Relaxed structures from a DFT study of trisilylamine adsorbed on bare CoSi2(111), ending in a Si-Co-Si trilayer

They can include metastable forms and reference structures, such as a clean host or a free molecule. Learned potentials proposed many of the starting structures, and made any amorphous part.

A slab (Co27H9NSi57), relaxed in r2SCAN+rVV10 with the first 27 atoms held:
94
Lattice="11.2586 0 0 -5.6293 9.7502 0 0 0 29" pbc="T T F"
Si 0 0 5
Si 3.753 0 5
Si 7.506 0 5
Si -1.876 3.25 5
Si 1.876 3.25 5
Si 5.629 3.25 5
Si -3.753 6.5 5
Si 0 6.5 5
Si 3.753 6.5 5
Co 0 2.167 5.766
Co 3.753 2.167 5.766
Co 7.506 2.167 5.766
Co -1.876 5.417 5.766
Co 1.876 5.417 5.766
Co 5.629 5.417 5.766
Co -3.753 8.667 5.766
Co 0 8.667 5.766
Co 3.753 8.667 5.766
Si 1.876 1.083 6.532
Si 5.629 1.083 6.532
Si 9.382 1.083 6.532
Si 0 4.333 6.532
Si 3.753 4.333 6.532
Si 7.506 4.333 6.532
Si -1.876 7.583 6.532
Si 1.876 7.583 6.532
Si 5.629 7.583 6.532
Si 0.008 2.162 8.042
Si 3.758 2.163 8.039
Si 7.508 2.162 8.042
Si -1.871 5.413 8.043
Si 1.885 5.412 8.042
Si 5.632 5.412 8.042
Si -3.747 8.667 8.042
Si 0.005 8.667 8.042
Si 3.758 8.664 8.045
Co 1.884 1.082 8.845
Co 5.632 1.081 8.845
Co 9.387 1.08 8.842
Co 0.008 4.329 8.842
Co 3.758 4.327 8.845
Co 7.508 4.328 8.842
Co -1.871 7.583 8.842
Co 1.882 7.58 8.842
Co 5.635 7.58 8.842
Si -1.871 3.247 9.625
Si 1.883 3.246 9.642
Si 5.633 3.246 9.642
Si -3.748 6.497 9.625
Si 0.005 6.497 9.625
Si 3.758 6.495 9.632
Si -5.623 9.748 9.631
Si -1.872 9.749 9.642
Si 1.88 9.748 9.632
Si 1.888 1.078 11.14
Si 5.639 1.077 11.14
Si 9.393 1.076 11.14
Si 0.013 4.326 11.137
Si 3.764 4.326 11.14
Si 7.515 4.325 11.137
Si -1.866 7.58 11.136
Si 1.888 7.577 11.14
Si 5.64 7.577 11.14
Co -1.867 3.245 11.916
Co 1.887 3.245 11.941
Co 5.638 3.243 11.941
Co -3.743 6.494 11.915
Co 0.009 6.494 11.916
Co 3.763 6.497 11.927
Co -5.622 9.743 11.926
Co -1.868 9.745 11.941
Co 1.888 9.743 11.926
Si 0.005 2.162 12.582
Si 3.759 2.163 12.601
Si 7.514 2.16 12.586
Si -1.87 5.413 12.577
Si 1.884 5.416 12.586
Si 5.636 5.414 12.582
Si -3.75 8.662 12.586
Si 0.008 8.663 12.582
Si 3.759 8.663 12.596
H 9.3 1.407 15.061
H 1.646 7.336 15.061
H 5.969 7.494 15.059
H 0.146 0.57 15.956
H 4.193 6.089 15.957
N 3.763 8.662 15.965
H 1.319 9.576 15.958
Si 9.927 0.56 16.106
Si 4.923 7.374 16.105
Si 2.067 8.302 16.107
H 9.573 1.126 17.434
H 5.591 7.399 17.433
H 1.755 7.71 17.434

A slab (Co27H9NSi57), relaxed in r2SCAN+rVV10 with the first 27 atoms held:
94
Lattice="11.2586 0 0 -5.6293 9.7502 0 0 0 29" pbc="T T F"
Si 0 0 5
Si 3.753 0 5
Si 7.506 0 5
Si -1.876 3.25 5
Si 1.876 3.25 5
Si 5.629 3.25 5
Si -3.753 6.5 5
Si 0 6.5 5
Si 3.753 6.5 5
Co 0 2.167 5.766
Co 3.753 2.167 5.766
Co 7.506 2.167 5.766
Co -1.876 5.417 5.766
Co 1.876 5.417 5.766
Co 5.629 5.417 5.766
Co -3.753 8.667 5.766
Co 0 8.667 5.766
Co 3.753 8.667 5.766
Si 1.876 1.083 6.532
Si 5.629 1.083 6.532
Si 9.382 1.083 6.532
Si 0 4.333 6.532
Si 3.753 4.333 6.532
Si 7.506 4.333 6.532
Si -1.876 7.583 6.532
Si 1.876 7.583 6.532
Si 5.629 7.583 6.532
Si 0.003 2.161 8.042
Si 3.758 2.163 8.043
Si 7.514 2.161 8.042
Si -1.871 5.413 8.045
Si 1.882 5.417 8.042
Si 5.634 5.416 8.042
Si -3.751 8.662 8.042
Si 0.008 8.662 8.042
Si 3.758 8.663 8.039
Co 1.879 1.078 8.842
Co 5.638 1.078 8.842
Co 9.388 1.077 8.845
Co 0.005 4.33 8.842
Co 3.758 4.333 8.842
Co 7.511 4.33 8.842
Co -1.871 7.58 8.842
Co 1.884 7.582 8.845
Co 5.632 7.581 8.845
Si -1.872 3.245 9.632
Si 1.881 3.247 9.625
Si 5.634 3.247 9.625
Si -3.749 6.498 9.631
Si 0.006 6.498 9.632
Si 3.758 6.498 9.642
Si -5.626 9.746 9.642
Si -1.871 9.747 9.625
Si 1.883 9.746 9.642
Si 1.885 1.075 11.136
Si 5.643 1.076 11.136
Si 9.393 1.075 11.14
Si 0.011 4.327 11.14
Si 3.763 4.329 11.136
Si 7.517 4.327 11.14
Si -1.866 7.576 11.14
Si 1.888 7.577 11.14
Si 5.639 7.577 11.139
Co -1.867 3.247 11.926
Co 1.887 3.243 11.915
Co 5.638 3.244 11.915
Co -3.741 6.493 11.926
Co 0.007 6.493 11.926
Co 3.762 6.495 11.941
Co -5.62 9.743 11.941
Co -1.867 9.745 11.916
Co 1.887 9.744 11.941
Si 0.006 2.164 12.581
Si 3.759 2.162 12.577
Si 7.513 2.165 12.586
Si -1.87 5.412 12.596
Si 1.88 5.412 12.586
Si 5.637 5.412 12.581
Si -3.745 8.66 12.586
Si 0.005 8.662 12.581
Si 3.759 8.663 12.601
H 7.266 4.093 15.05
H 0.333 4.228 15.05
H -1.948 7.907 15.051
H -1.459 2.834 15.931
N -1.869 5.409 15.946
H 6.954 6.342 15.932
H 0.157 7.052 15.93
Si -0.72 4.111 16.09
Si 7.692 5.063 16.089
Si -1.319 7.053 16.09
H -0.061 4.127 17.422
H 7.375 4.483 17.421
H -1.662 7.616 17.422

A slab (Co27H9NSi57), relaxed in r2SCAN+rVV10 with the first 27 atoms held:
94
Lattice="11.2586 0 0 -5.6293 9.7502 0 0 0 29" pbc="T T F"
Si 0 0 5
Si 3.753 0 5
Si 7.506 0 5
Si -1.876 3.25 5
Si 1.876 3.25 5
Si 5.629 3.25 5
Si -3.753 6.5 5
Si 0 6.5 5
Si 3.753 6.5 5
Co 0 2.167 5.766
Co 3.753 2.167 5.766
Co 7.506 2.167 5.766
Co -1.876 5.417 5.766
Co 1.876 5.417 5.766
Co 5.629 5.417 5.766
Co -3.753 8.667 5.766
Co 0 8.667 5.766
Co 3.753 8.667 5.766
Si 1.876 1.083 6.532
Si 5.629 1.083 6.532
Si 9.382 1.083 6.532
Si 0 4.333 6.532
Si 3.753 4.333 6.532
Si 7.506 4.333 6.532
Si -1.876 7.583 6.532
Si 1.876 7.583 6.532
Si 5.629 7.583 6.532
Si 0.039 2.176 8.048
Si 3.744 2.178 8.018
Si 7.488 2.171 8.04
Si -1.867 5.435 8.037
Si 1.868 5.4 8.031
Si 5.636 5.408 8.033
Si -3.743 8.668 8.03
Si -0.01 8.664 8.03
Si 3.755 8.668 8.04
Co 9.393 1.103 8.837
Co 3.753 4.328 8.83
Co 7.522 4.325 8.831
Co 1.861 7.571 8.85
Co 5.631 7.584 8.82
Co 1.914 1.076 8.88
Co 5.593 1.075 8.867
Co 0 4.338 8.864
Co -1.861 7.606 8.89
Si 7.499 0.003 9.493
Si 0.014 0.002 9.609
Si 5.63 3.258 9.616
Si -3.75 6.494 9.604
Si 3.759 6.489 9.613
Si -1.867 3.262 9.659
Si 1.884 3.252 9.655
Si -0.004 6.495 9.677
Si -1.871 9.747 9.688
Si 9.442 1.129 11.127
Si 0.013 4.345 11.148
Si 3.769 4.343 11.103
Si 7.502 4.336 11.099
Si 1.878 7.533 11.135
Si 5.608 7.55 11.084
Si 1.938 1.065 11.18
Si 5.597 1.087 11.161
Si -1.871 7.633 11.175
Co 7.55 0.011 11.741
Co 0.03 -0.001 11.899
Co 5.64 3.257 11.913
Co -3.748 6.499 11.886
Co 3.747 6.491 11.925
Co -1.853 3.257 12.044
Co 1.877 3.252 11.962
Co -0.026 6.495 12.101
Co 3.826 0.005 12.328
Si 7.497 2.149 12.463
Si -1.933 5.43 12.522
Si 3.79 8.664 12.48
Si 0.043 2.131 12.579
Si 3.762 2.275 12.617
Si 1.918 5.395 12.586
Si 5.636 5.426 12.58
Si -3.848 8.595 12.555
Si 0.192 8.68 12.583
H -1.918 4.009 13.463
H -2.631 9.215 13.536
Si -0.282 6.822 14.332
Si 4.636 0.22 14.46
N 0.248 8.606 14.486
H 5.507 1.367 14.831
H -1.634 6.858 14.971
H 7.885 0.443 15.26
H 0.588 6.13 15.323
H 2.635 7.789 15.328
Si 1.655 8.873 15.545
H -1.926 9.73 15.591
H 1.122 8.832 16.929

A slab (Co27H9NSi57), relaxed in rev-vdW-DF2 with the first 27 atoms held:
94
Lattice="11.3464 0 0 -5.6732 9.8263 0 0 0 29.2262" pbc="T T F"
Si 0 0 5.039
Si 3.782 0 5.039
Si 7.564 0 5.039
Si -1.891 3.275 5.039
Si 1.891 3.275 5.039
Si 5.673 3.275 5.039
Si -3.782 6.551 5.039
Si 0 6.551 5.039
Si 3.782 6.551 5.039
Co 0 2.184 5.811
Co 3.782 2.184 5.811
Co 7.565 2.184 5.811
Co -1.891 5.459 5.811
Co 1.891 5.459 5.811
Co 5.673 5.459 5.811
Co -3.782 8.735 5.811
Co 0 8.735 5.811
Co 3.782 8.735 5.811
Si 1.891 1.091 6.583
Si 5.673 1.091 6.583
Si 9.455 1.091 6.583
Si 0 4.367 6.583
Si 3.782 4.367 6.583
Si 7.564 4.367 6.583
Si -1.891 7.642 6.583
Si 1.891 7.642 6.583
Si 5.673 7.642 6.583
Si 0.004 2.181 8.099
Si 3.78 2.177 8.104
Si 7.574 2.178 8.105
Si -1.88 5.453 8.104
Si 1.89 5.452 8.105
Si 5.678 5.456 8.106
Si -3.778 8.738 8.104
Si 0.004 8.732 8.115
Si 3.786 8.74 8.104
Co 1.892 1.09 8.915
Co 5.678 1.086 8.915
Co 9.463 1.092 8.916
Co 0.005 4.36 8.916
Co 3.78 4.359 8.909
Co 7.577 4.361 8.909
Co -1.884 7.641 8.915
Co 1.893 7.641 8.914
Co 5.677 7.648 8.909
Si 0.004 0.003 9.728
Si -1.88 3.27 9.729
Si 1.891 3.268 9.728
Si 5.679 3.275 9.695
Si -3.78 6.548 9.695
Si 0.005 6.547 9.711
Si 3.788 6.546 9.695
Si -1.887 9.823 9.711
Si 1.896 9.824 9.711
Si 1.905 1.083 11.228
Si 5.679 1.087 11.24
Si 9.46 1.084 11.229
Si 0.009 4.367 11.229
Si 3.79 4.357 11.22
Si 7.578 4.362 11.22
Si -1.881 7.635 11.24
Si 1.903 7.638 11.239
Si 5.68 7.64 11.22
Co 0.004 0.005 12.044
Co -1.873 3.269 12.046
Co 1.893 3.262 12.044
Co 5.682 3.276 11.995
Co 3.795 6.543 11.994
Co 7.567 6.543 11.995
Co 0.01 6.576 12.032
Co -1.859 9.805 12.032
Co 1.872 9.808 12.032
Si 0.005 2.18 12.738
Si 3.787 2.179 12.695
Si 7.575 2.186 12.674
Si 1.898 5.448 12.674
Si -1.884 5.457 12.695
Si 5.678 5.456 12.709
Si -3.785 8.733 12.675
Si 3.786 8.732 12.695
Si 0.005 8.731 12.877
H 5.643 1.587 14.81
H -2.299 7.357 14.811
H 2.348 7.421 14.808
N 0.007 8.73 14.965
Si 6.263 0.505 15.612
H 7.749 0.493 15.603
H 0.348 6.145 15.604
Si 1.102 7.425 15.611
Si -1.671 8.435 15.613
H -2.403 9.728 15.606
H 5.766 0.558 17.021
H 1.398 7.83 17.02
H -1.467 7.977 17.022

A slab (Co27H9NSi57), relaxed in vdW-DF2 with the first 27 atoms held:
94
Lattice="11.6053 0 0 -5.8027 10.0505 0 0 0 29.8932" pbc="T T F"
Si 0 0 5.154
Si 3.869 0 5.154
Si 7.737 0 5.154
Si -1.934 3.35 5.154
Si 1.934 3.35 5.154
Si 5.802 3.35 5.154
Si -3.869 6.7 5.154
Si 0 6.7 5.154
Si 3.869 6.7 5.154
Co 0 2.234 5.944
Co 3.869 2.234 5.944
Co 7.737 2.234 5.944
Co -1.934 5.584 5.944
Co 1.934 5.584 5.944
Co 5.802 5.584 5.944
Co -3.869 8.934 5.944
Co 0 8.934 5.944
Co 3.869 8.934 5.944
Si 1.934 1.116 6.733
Si 5.802 1.116 6.733
Si 9.671 1.116 6.733
Si 0 4.466 6.733
Si 3.869 4.466 6.733
Si 7.737 4.466 6.733
Si -1.934 7.817 6.733
Si 1.934 7.817 6.733
Si 5.802 7.817 6.733
Si 0.005 2.23 8.279
Si 3.872 2.23 8.281
Si 7.744 2.23 8.281
Si -1.928 5.578 8.282
Si 1.939 5.579 8.281
Si 5.808 5.58 8.282
Si -3.864 8.931 8.281
Si 0.005 8.93 8.283
Si 3.875 8.932 8.281
Co 1.937 1.114 9.125
Co 5.807 1.114 9.123
Co 9.678 1.115 9.126
Co 0.006 4.461 9.126
Co 3.872 4.463 9.125
Co 7.743 4.463 9.125
Co -1.93 7.813 9.123
Co 1.94 7.814 9.123
Co 5.808 7.815 9.125
Si -1.929 3.347 9.973
Si 1.939 3.346 9.973
Si 5.807 3.348 9.965
Si -3.864 6.697 9.965
Si 0.005 6.696 9.963
Si 3.874 6.697 9.965
Si -5.798 10.048 9.973
Si -1.93 10.047 9.963
Si 1.94 10.048 9.963
Si 1.944 1.109 11.501
Si 5.813 1.111 11.5
Si 9.683 1.111 11.501
Si 0.012 4.458 11.502
Si 3.879 4.459 11.501
Si 7.749 4.46 11.501
Si -1.924 7.808 11.5
Si 1.947 7.81 11.501
Si 5.814 7.811 11.501
Co -1.923 3.345 12.331
Co 1.944 3.342 12.331
Co 5.812 3.345 12.32
Co -3.859 6.694 12.32
Co 0.011 6.694 12.318
Co 3.879 6.694 12.319
Co -5.794 10.045 12.331
Co -1.925 10.044 12.318
Co 1.944 10.045 12.318
Si 0.005 8.931 13.041
Si 0.005 2.23 13.063
Si 3.875 2.228 13.056
Si 7.742 2.231 13.053
Si -1.929 5.583 13.056
Si 1.939 5.58 13.053
Si 5.808 5.58 13.054
Si -3.864 8.931 13.053
Si 3.871 8.93 13.056
H 5.643 1.341 15.758
H -2.041 7.541 15.76
H 2.233 7.837 15.76
H 7.759 0.632 16.705
H 0.56 6.361 16.709
H -2.482 9.73 16.705
Si 6.286 0.569 16.846
Si 1.243 7.669 16.849
Si -1.691 8.485 16.848
N 0.012 8.925 16.774
H 5.897 1.183 18.139
H 1.969 7.7 18.141
H -2.029 7.842 18.141

A slab (Co27H9NSi57), relaxed in rev-vdW-DF2 with the first 27 atoms held:
94
Lattice="11.3464 0 0 -5.6732 9.8263 0 0 0 29.2262" pbc="T T F"
Si 0 0 5.039
Si 3.782 0 5.039
Si 7.564 0 5.039
Si -1.891 3.275 5.039
Si 1.891 3.275 5.039
Si 5.673 3.275 5.039
Si -3.782 6.551 5.039
Si 0 6.551 5.039
Si 3.782 6.551 5.039
Co 0 2.184 5.811
Co 3.782 2.184 5.811
Co 7.565 2.184 5.811
Co -1.891 5.459 5.811
Co 1.891 5.459 5.811
Co 5.673 5.459 5.811
Co -3.782 8.735 5.811
Co 0 8.735 5.811
Co 3.782 8.735 5.811
Si 1.891 1.091 6.583
Si 5.673 1.091 6.583
Si 9.455 1.091 6.583
Si 0 4.367 6.583
Si 3.782 4.367 6.583
Si 7.564 4.367 6.583
Si -1.891 7.642 6.583
Si 1.891 7.642 6.583
Si 5.673 7.642 6.583
Si 0.01 2.188 8.1
Si 3.785 2.17 8.085
Si 7.558 2.178 8.092
Si 1.874 5.447 8.109
Si 5.681 5.443 8.104
Si -1.884 5.462 8.101
Si -3.755 8.747 8.098
Si -0.01 8.738 8.082
Si 3.778 8.746 8.105
Co 1.91 1.098 8.933
Co 5.668 1.083 8.912
Co 9.457 1.104 8.913
Co 3.769 4.348 8.92
Co 7.574 4.358 8.92
Co -1.875 7.647 8.935
Co 1.871 7.638 8.914
Co 5.695 7.646 8.89
Co -0.002 4.364 8.963
Si 3.788 6.552 9.604
Si 0.007 0.007 9.706
Si 7.565 0.005 9.709
Si 5.68 3.266 9.711
Si -3.767 6.545 9.716
Si -1.882 9.825 9.747
Si 1.888 3.27 9.761
Si 9.453 3.273 9.754
Si 0.001 6.547 9.759
Si 1.931 1.075 11.231
Si 5.68 1.09 11.198
Si 9.44 1.091 11.205
Si 3.775 4.341 11.227
Si 7.562 4.343 11.221
Si 1.898 7.645 11.211
Si -1.879 7.655 11.233
Si 5.702 7.661 11.192
Si 0.003 4.369 11.269
Co 3.81 6.554 11.889
Co 0.006 0.014 12.026
Co 5.664 3.264 12.043
Co -3.772 6.559 12.043
Co 1.888 9.825 12.041
Co 3.783 0.002 12.166
Co 1.864 3.269 12.206
Co 9.445 3.278 12.154
Co -0.005 6.558 12.203
Si 3.797 8.728 12.646
Si -0.016 2.127 12.666
Si 3.807 2.206 12.682
Si 7.517 2.163 12.718
Si -1.943 5.473 12.662
Si 1.988 5.52 12.676
Si 5.677 5.467 12.66
Si -3.837 8.718 12.721
Si 0.048 8.761 12.677
H -1.295 2.863 13.577
H -1.226 9.464 13.59
Si 1.776 3.555 14.463
Si 0.177 6.325 14.458
N 1.821 5.427 14.569
H 0.577 3.192 15.292
H 2.941 3.175 15.333
H -0.745 5.454 15.264
H 0.415 7.514 15.346
H 4.33 5.464 15.489
H 3.1 7.586 15.49
Si 3.013 6.118 15.715
H 2.49 5.815 17.078

A slab (Co27H9NSi57), relaxed in vdW-DF2 with the first 27 atoms held:
94
Lattice="11.6053 0 0 -5.8027 10.0505 0 0 0 29.8932" pbc="T T F"
Si 0 0 5.154
Si 3.869 0 5.154
Si 7.737 0 5.154
Si -1.934 3.35 5.154
Si 1.934 3.35 5.154
Si 5.802 3.35 5.154
Si -3.869 6.7 5.154
Si 0 6.7 5.154
Si 3.869 6.7 5.154
Co 0 2.234 5.944
Co 3.869 2.234 5.944
Co 7.737 2.234 5.944
Co -1.934 5.584 5.944
Co 1.934 5.584 5.944
Co 5.802 5.584 5.944
Co -3.869 8.934 5.944
Co 0 8.934 5.944
Co 3.869 8.934 5.944
Si 1.934 1.116 6.733
Si 5.802 1.116 6.733
Si 9.671 1.116 6.733
Si 0 4.466 6.733
Si 3.869 4.466 6.733
Si 7.737 4.466 6.733
Si -1.934 7.817 6.733
Si 1.934 7.817 6.733
Si 5.802 7.817 6.733
Si 0.012 2.24 8.28
Si 3.877 2.22 8.259
Si 7.731 2.226 8.27
Si -1.923 5.585 8.282
Si 1.918 5.57 8.285
Si 5.802 5.564 8.287
Si -3.832 8.946 8.283
Si -0.004 8.935 8.256
Si 3.863 8.938 8.287
Co 1.956 1.13 9.143
Co 5.8 1.105 9.115
Co 9.673 1.128 9.117
Co 3.849 4.444 9.132
Co 7.744 4.458 9.124
Co 1.912 7.807 9.121
Co 5.825 7.818 9.091
Co -0.001 4.464 9.189
Co -1.905 7.817 9.153
Si 3.876 6.701 9.848
Si 0.007 0.003 9.931
Si 7.739 0.001 9.936
Si 5.809 3.341 9.938
Si -3.854 6.696 9.945
Si 1.931 3.348 10.027
Si 9.663 3.346 9.999
Si 0.01 6.693 10.027
Si -1.924 10.048 9.982
Si 1.991 1.104 11.494
Si 5.816 1.112 11.452
Si 9.656 1.112 11.466
Si 3.853 4.431 11.5
Si 7.736 4.44 11.484
Si -1.891 7.821 11.51
Si 1.96 7.808 11.472
Si 5.837 7.837 11.456
Si 0.005 4.465 11.552
Co 3.908 6.695 12.186
Co 0.012 0.022 12.294
Co 5.791 3.334 12.313
Co -3.845 6.711 12.316
Co 1.93 10.04 12.312
Co 3.869 0.011 12.446
Co 9.646 3.354 12.446
Co 1.895 3.353 12.569
Co 0.023 6.698 12.57
Si -0.024 2.167 12.981
Si 7.672 2.205 13.032
Si 3.893 2.264 12.988
Si -1.989 5.602 12.978
Si 5.82 5.593 12.978
Si 2.063 5.651 13.042
Si -3.936 8.916 13.028
Si 3.892 8.929 12.959
Si 0.049 8.962 12.981
H -1.264 2.864 13.862
H -1.177 9.653 13.872
Si 1.793 3.669 14.876
Si 0.268 6.51 14.88
N 1.909 5.56 14.98
H 2.923 3.236 15.745
H 0.574 3.358 15.674
H -0.663 5.704 15.718
H 0.565 7.712 15.71
H 4.409 5.514 15.938
H 3.272 7.656 15.944
Si 3.121 6.203 16.152
H 2.59 5.919 17.503
